Relaxed surfaces of Na2SiOS2 (Cmc21)

Miller indices refer to the conventional cell with roughly a = 13.1 Å, b = 7.0 Å, c = 5.3 Å. A slab's termination, or an adsorbate's site, needn't be the most stable one. Unless it was free, the lattice is the bulk crystal's, which may come from another functional.

A (100) slab (8 Na, 4 O, 8 S and 4 Si atoms), relaxed in r2SCAN+rVV10:
24
Lattice="5.3008 0 0 0 6.8095 0 0 0 25.3431" pbc="T T F"
Na 2.798 1.278 7.587
S 0.144 1.576 7.561
S 2.794 5.233 7.561
Na 0.147 5.531 7.587
Si 0.466 2.537 9.376
O 2.125 2.914 9.407
O 4.775 3.896 9.407
Si 3.116 4.273 9.376
S 0.086 1.52 11.157
S 2.737 5.29 11.157
Na 2.741 1.303 11.412
Na 0.09 5.507 11.412
Na 0.09 2.102 13.931
Na 2.741 4.707 13.931
S 2.737 1.885 14.187
S 0.086 4.924 14.187
O 4.775 0.491 15.937
O 2.125 6.318 15.937
Si 3.116 0.868 15.967
Si 0.466 5.942 15.967
S 2.794 1.829 17.782
Na 0.147 2.127 17.756
Na 2.798 4.683 17.756
S 0.144 4.981 17.782

A (310) slab (12 Na, 6 O, 12 S and 6 Si atoms), relaxed in r2SCAN+rVV10 with the first 14 atoms held:
36
Lattice="5.3008 0 0 0 12.1361 0 0 0 27.81" pbc="T T F"
S 0.108 2.263 11.399
S 2.759 9.873 12.733
Na 0.113 9.987 13.045
Si 0.48 2.146 13.443
S 2.759 5.394 13.409
Na 0.113 5.725 13.382
O 2.136 2.448 13.637
O 4.787 3.284 14.173
Na 2.763 0.006 14.428
S 0.108 0.337 14.401
Si 3.13 3.586 14.367
Na 2.763 7.88 14.765
S 0.108 7.994 15.077
S 2.759 3.468 16.411
Na 2.812 9.53 7.63
S 0.176 8.929 7.691
S 2.851 11.737 9.633
Si 0.491 8.527 9.699
Na 0.197 11.945 9.827
O 2.156 8.832 9.987
S 0.146 6.633 10.487
O 4.808 9.616 10.565
Si 3.16 9.956 10.701
Na 2.794 6.531 10.811
Na 2.77 1.976 11.219
Na 0.12 3.755 16.591
Na 0.144 11.336 16.999
Si 0.51 7.911 17.109
O 2.158 8.252 17.245
S 2.796 11.234 17.323
O 4.806 9.035 17.823
Na 2.848 5.922 17.983
Si 3.142 9.341 18.111
S 0.2 6.13 18.176
S 2.827 8.938 20.119
Na 0.162 8.337 20.18

A (110) slab (8 Na, 4 O, 8 S and 4 Si atoms), relaxed in r2SCAN+rVV10 with the first 8 atoms held:
24
Lattice="5.3008 0 0 0 7.3855 0 0 0 26.4631" pbc="T T F"
S 2.759 0.871 11.039
Na 0.113 1.171 11.181
S 2.759 5.091 12.683
Na 0.113 5.034 13.01
Na 2.763 2.351 13.453
S 0.108 2.294 13.78
Na 2.763 6.215 15.283
S 0.108 6.515 15.424
S 0.134 6.675 7.771
Na 2.773 7.173 7.936
S 0.15 3.393 9.255
Si 0.461 5.45 9.398
Na 2.8 3.285 9.601
O 2.131 5.608 9.789
O 4.774 6.014 10.661
Si 3.135 6.209 10.978
Si 0.485 1.177 15.485
O 2.123 1.371 15.802
O 4.781 1.777 16.674
Na 0.15 4.101 16.862
Si 3.111 1.936 17.065
S 2.8 3.993 17.208
Na 0.123 0.212 18.527
S 2.785 0.711 18.692

A (210) slab (20 Na, 10 O, 20 S and 10 Si atoms), relaxed in r2SCAN+rVV10 with the first 36 atoms held:
60
Lattice="5.3008 0 0 0 18.9022 0 0 0 30.0704" pbc="T T F"
Na 2.763 2.299 12.132
Si 0.48 8.835 12.081
O 2.136 9.093 12.33
S 0.108 2.349 12.46
Na 2.763 6.544 12.631
S 0.108 6.874 12.669
S 2.759 12.028 12.679
Na 0.113 12.358 12.718
S 2.759 16.553 12.888
O 4.787 9.809 13.019
Na 0.113 16.604 13.216
Si 3.13 10.067 13.267
Si 0.48 1.837 14.442
Na 2.763 14.203 14.493
O 2.136 2.095 14.691
S 0.108 14.254 14.821
S 2.759 5.03 15.04
Na 2.763 18.448 14.992
S 0.108 18.778 15.03
Na 0.113 5.36 15.079
S 2.759 9.555 15.249
O 4.787 2.811 15.38
Si 3.13 3.069 15.628
Na 0.113 9.606 15.577
Si 0.48 13.741 16.803
Na 2.763 7.205 16.854
O 2.136 13.999 17.052
S 0.108 7.256 17.182
Na 2.763 11.45 17.353
S 0.108 11.78 17.391
S 2.759 16.934 17.402
Na 0.113 17.264 17.44
S 2.759 2.557 17.61
O 4.787 14.715 17.741
Na 0.113 2.608 17.938
Si 3.13 14.974 17.989
S 0.154 16.64 7.755
Na 2.792 17.26 7.817
Si 0.478 15.89 9.656
O 2.143 16.158 9.99
S 0.138 9.369 10.104
Na 2.776 9.948 10.083
S 0.158 13.882 10.109
S 2.841 0.16 10.234
Na 0.19 0.286 10.484
Na 2.807 13.884 10.542
O 4.795 16.798 10.711
Si 3.148 17.107 10.925
Si 0.498 6.701 19.145
O 2.145 7.01 19.359
Na 0.157 9.924 19.528
Na 2.841 4.62 19.586
S 0.191 4.747 19.836
S 2.808 9.926 19.961
Na 0.125 13.86 19.987
S 2.788 14.44 19.966
O 4.794 7.651 20.081
Si 3.129 7.919 20.415
Na 0.142 6.549 22.253
S 2.804 7.169 22.315
